Relaxed structures: Fm-3m HfN(100) on C2/m Lu2Si2O7(110)

7 cells of HfN(100) on 3 of Lu2Si2O7(110), with [001] along [001]; the film is strained by +4.7% and +3.1% in the plane and −1.1% along its normal. The learned potential PET-MAD placed the film on the substrate, for up to three pairs of terminations. DFT then relaxed up to 6 Å on each side of the interface, with the rest of the substrate held and the rest of the film rigid, and the same atoms of each slab alone.

The interface (42 Hf, 24 Lu, 42 N, 84 O and 24 Si atoms), relaxed in r2SCAN+rVV10:
216
Lattice="4.6994 0 0 -2.113 16.3789 0 0 0 48" pbc="T T F"
O 4.308 2.679 7.336
O 3.603 8.139 7.336
O 2.899 13.599 7.336
O 2.757 0.365 7.591
O 2.053 5.825 7.591
O 1.348 11.284 7.591
Lu 1.102 3.997 7.992
Lu 0.398 9.456 7.992
Lu -0.306 14.916 7.992
Si 3.464 1.651 8.25
Si 2.76 7.111 8.25
Si 2.055 12.57 8.25
O 2.347 2.632 9.011
O 1.642 8.091 9.011
O 0.938 13.551 9.011
O 4.422 1.124 9.501
O 3.717 6.584 9.501
O 3.013 12.043 9.501
O 0.413 4.348 9.942
O -0.292 9.807 9.942
O -0.996 15.267 9.942
Si 0.24 0.084 10.634
Si -0.464 5.544 10.634
Si -1.168 11.004 10.634
Lu 1.858 2.991 11.101
Lu 1.154 8.451 11.101
Lu 0.449 13.911 11.101
O 2.993 4.867 11.427
O 2.288 10.327 11.427
O 1.584 15.786 11.427
O 1.148 0.999 11.63
O 0.444 6.459 11.63
O -0.261 11.918 11.63
O 3.281 2.264 12.711
O 0.716 3.923 12.73
O 2.577 7.723 12.711
O 0.012 9.383 12.73
O 1.872 13.183 12.711
O -0.692 14.842 12.73
Lu 2.586 0.255 13.148
Lu 1.882 5.715 13.148
Lu 1.178 11.174 13.148
Si 4.208 3.274 13.597
Si 3.504 8.733 13.597
Si 2.8 14.193 13.597
O 3.281 4.406 14.318
O 2.577 9.866 14.318
O 1.872 15.325 14.318
O 0.237 2.402 14.758
O -0.468 7.862 14.758
O -1.172 13.322 14.758
O 1.892 0.399 15.198
O 1.187 5.858 15.198
O 0.483 11.318 15.198
Si 0.964 1.531 15.92
Si 0.26 6.991 15.92
Si -0.444 12.45 15.92
Lu 2.586 4.549 16.369
Lu 1.882 10.009 16.369
Lu 1.178 15.469 16.369
O 4.456 0.881 16.786
O 1.892 2.541 16.805
O 3.752 6.341 16.786
O 1.187 8.001 16.805
O 3.048 11.801 16.786
O 0.483 13.46 16.805
O 3.985 3.792 17.953
O 1.421 5.452 17.972
O 3.281 9.252 17.953
O 0.716 10.912 17.972
O 2.577 14.711 17.953
O 0.012 16.371 17.972
Lu 3.291 1.784 18.389
Lu 2.586 7.244 18.389
Lu 1.882 12.703 18.389
Si 0.213 4.802 18.838
Si -0.491 10.262 18.838
Si -1.195 15.722 18.838
O -0.01 0.475 19.56
O -0.714 5.935 19.56
O -1.418 11.394 19.56
O 0.941 3.931 20
O 0.237 9.391 20
O -0.468 14.85 20
O 2.596 1.927 20.439
O 1.892 7.387 20.439
O 1.187 12.846 20.439
Si 1.669 3.06 21.161
Si 0.964 8.519 21.161
Si 0.26 13.979 21.161
Lu 3.995 0.618 21.61
Lu 3.291 6.078 21.61
Lu 2.586 11.538 21.61
O 0.461 2.41 22.027
O 2.596 4.07 22.046
O -0.243 7.87 22.027
O 1.892 9.529 22.046
O -0.947 13.329 22.027
O 1.187 14.989 22.046
O -0.711 10.78 23.035
O 2.846 1.509 23.232
O 0.021 5.332 23.188
O -1.413 16.242 23.151
O 2.153 6.956 23.333
O 1.465 12.425 23.253
Lu 4.04 3.315 23.559
Lu 2.604 14.243 23.63
Lu 3.293 8.799 23.702
Si 0.207 11.72 23.983
Si 1.645 0.819 24.081
Si 0.903 6.315 24.158
O 0.74 1.94 24.837
O -0.05 7.45 24.843
O -0.659 12.872 24.753
O 0.736 10.627 25.041
O 0.263 16.165 25.118
O 1.525 5.37 25.365
O 3.492 3.611 25.547
O 2.645 9.173 25.829
O 2.159 14.479 25.773
Si 2.505 4.597 26.396
Si 1.499 10.187 26.42
Si 1.088 15.556 26.383
Lu -0.065 2.381 26.805
Lu -1.195 13.071 26.764
Lu -0.729 7.678 26.935
O 2.024 11.591 27.115
O 3.945 0.396 27.171
O 3.554 5.522 27.223
O 1.704 3.459 27.263
O 0.279 9.576 27.314
O 0.007 14.736 27.271
N 4.188 2.877 29.154
N -0.426 12.265 29.161
N -0.485 7.565 29.282
N 2.079 14.566 29.319
Hf 4.148 0.484 29.406
N 1.789 0.569 29.357
Hf 1.848 2.931 29.412
Hf -0.509 5.245 29.361
Hf 1.838 7.584 29.436
Hf -0.413 9.936 29.37
N 1.987 9.908 29.448
Hf 1.924 12.149 29.397
Hf -0.302 14.667 29.421
N 1.785 5.245 29.456
N 1.827 2.891 31.547
N -0.512 5.236 31.517
N 1.881 7.575 31.543
N -0.413 9.909 31.526
N 1.967 12.257 31.533
Hf 1.795 0.548 31.606
N 4.153 0.551 31.556
Hf 4.178 2.891 31.567
Hf 1.84 5.255 31.626
Hf -0.477 7.571 31.603
Hf 1.945 9.903 31.632
Hf -0.388 12.251 31.572
N -0.333 14.587 31.564
Hf 2.026 14.59 31.59
N 1.803 0.558 33.827
Hf 4.149 0.563 33.764
Hf 1.829 2.904 33.764
N 4.176 2.895 33.817
Hf -0.496 5.227 33.768
N 1.862 5.23 33.837
N -0.453 7.575 33.836
Hf 1.897 7.575 33.778
Hf -0.416 9.922 33.77
N 1.923 9.91 33.84
Hf 1.968 12.236 33.76
N -0.376 12.256 33.816
Hf -0.346 14.585 33.765
N 1.998 14.584 33.821
Hf 1.797 0.553 36.01
N 4.146 0.553 36.01
N 1.83 2.893 36.01
Hf 4.18 2.893 36.01
N -0.485 5.233 36.01
Hf 1.864 5.233 36.01
Hf -0.452 7.573 36.01
N 1.898 7.573 36.01
N -0.418 9.912 36.01
Hf 1.932 9.912 36.01
Hf -0.384 12.252 36.01
N 1.966 12.252 36.01
N -0.35 14.592 36.01
Hf 1.999 14.592 36.01
Hf 4.146 0.552 38.237
Hf 1.831 2.892 38.237
Hf -0.485 5.231 38.237
Hf 1.898 7.571 38.237
Hf -0.418 9.911 38.237
Hf 1.966 12.251 38.237
Hf -0.35 14.591 38.237
N 1.798 0.551 38.265
N 4.181 2.891 38.265
N 1.865 5.231 38.265
N -0.45 7.571 38.265
N 1.933 9.911 38.265
N -0.383 12.251 38.265
N 2.001 14.59 38.265
Hf 1.799 0.551 40.364
Hf 4.183 2.891 40.364
Hf 1.867 5.231 40.364
Hf -0.449 7.571 40.364
Hf 1.934 9.911 40.364
Hf -0.381 12.251 40.364
Hf 2.002 14.59 40.364
N 4.148 0.552 40.532
N 1.832 2.892 40.532
N -0.484 5.231 40.532
N 1.9 7.571 40.532
N -0.416 9.911 40.532
N 1.967 12.251 40.532
N -0.349 14.591 40.532

The strained slab of Fm-3m HfN(100) alone (42 Hf and 42 N atoms), relaxed in r2SCAN+rVV10:
84
Lattice="4.6994 0 0 -2.113 16.3789 0 0 0 25.6" pbc="T T F"
N 1.801 0.556 7.206
N 4.185 2.896 7.206
N 1.869 5.236 7.206
N -0.447 7.575 7.206
N 1.937 9.915 7.206
N -0.379 12.255 7.206
N 2.004 14.595 7.206
Hf 4.151 0.556 7.365
Hf 1.835 2.896 7.365
Hf -0.481 5.236 7.365
Hf 1.903 7.576 7.365
Hf -0.413 9.915 7.365
Hf 1.971 12.255 7.365
Hf -0.345 14.595 7.365
N 4.151 0.556 9.437
N 1.835 2.896 9.437
N -0.481 5.236 9.437
N 1.903 7.576 9.437
N -0.413 9.916 9.437
N 1.97 12.256 9.437
N -0.345 14.595 9.437
Hf 1.801 0.556 9.513
Hf 4.185 2.896 9.513
Hf 1.869 5.236 9.513
Hf -0.447 7.576 9.512
Hf 1.937 9.916 9.512
Hf -0.379 12.256 9.512
Hf 2.004 14.595 9.512
N 1.802 0.557 11.737
Hf 4.151 0.557 11.662
Hf 1.835 2.897 11.662
N 4.185 2.897 11.737
Hf -0.48 5.237 11.662
N 1.869 5.237 11.737
N -0.447 7.577 11.737
Hf 1.903 7.577 11.662
Hf -0.413 9.916 11.662
N 1.937 9.916 11.737
N -0.379 12.256 11.737
Hf 1.971 12.256 11.662
Hf -0.345 14.596 11.662
N 2.004 14.596 11.737
Hf 1.802 0.557 13.911
N 4.151 0.557 13.911
N 1.835 2.897 13.911
Hf 4.185 2.897 13.911
N -0.48 5.237 13.911
Hf 1.869 5.237 13.911
Hf -0.447 7.577 13.911
N 1.903 7.577 13.911
N -0.413 9.916 13.911
Hf 1.937 9.916 13.911
Hf -0.379 12.256 13.911
N 1.971 12.256 13.911
N -0.345 14.596 13.911
Hf 2.005 14.596 13.911
Hf 4.151 0.556 16.138
Hf 1.836 2.896 16.138
Hf -0.48 5.236 16.138
Hf 1.903 7.575 16.138
Hf -0.413 9.915 16.138
Hf 1.971 12.255 16.138
Hf -0.345 14.595 16.138
N 1.803 0.555 16.165
N 4.186 2.895 16.165
N 1.871 5.235 16.165
N -0.445 7.575 16.165
N 1.938 9.915 16.165
N -0.378 12.255 16.165
N 2.006 14.594 16.165
Hf 1.804 0.555 18.265
Hf 4.188 2.895 18.265
Hf 1.872 5.235 18.265
Hf -0.444 7.575 18.265
Hf 1.94 9.915 18.265
Hf -0.376 12.255 18.265
Hf 2.007 14.594 18.265
N 4.153 0.556 18.433
N 1.837 2.896 18.433
N -0.479 5.236 18.433
N 1.905 7.575 18.433
N -0.411 9.915 18.433
N 1.972 12.255 18.433
N -0.344 14.595 18.433
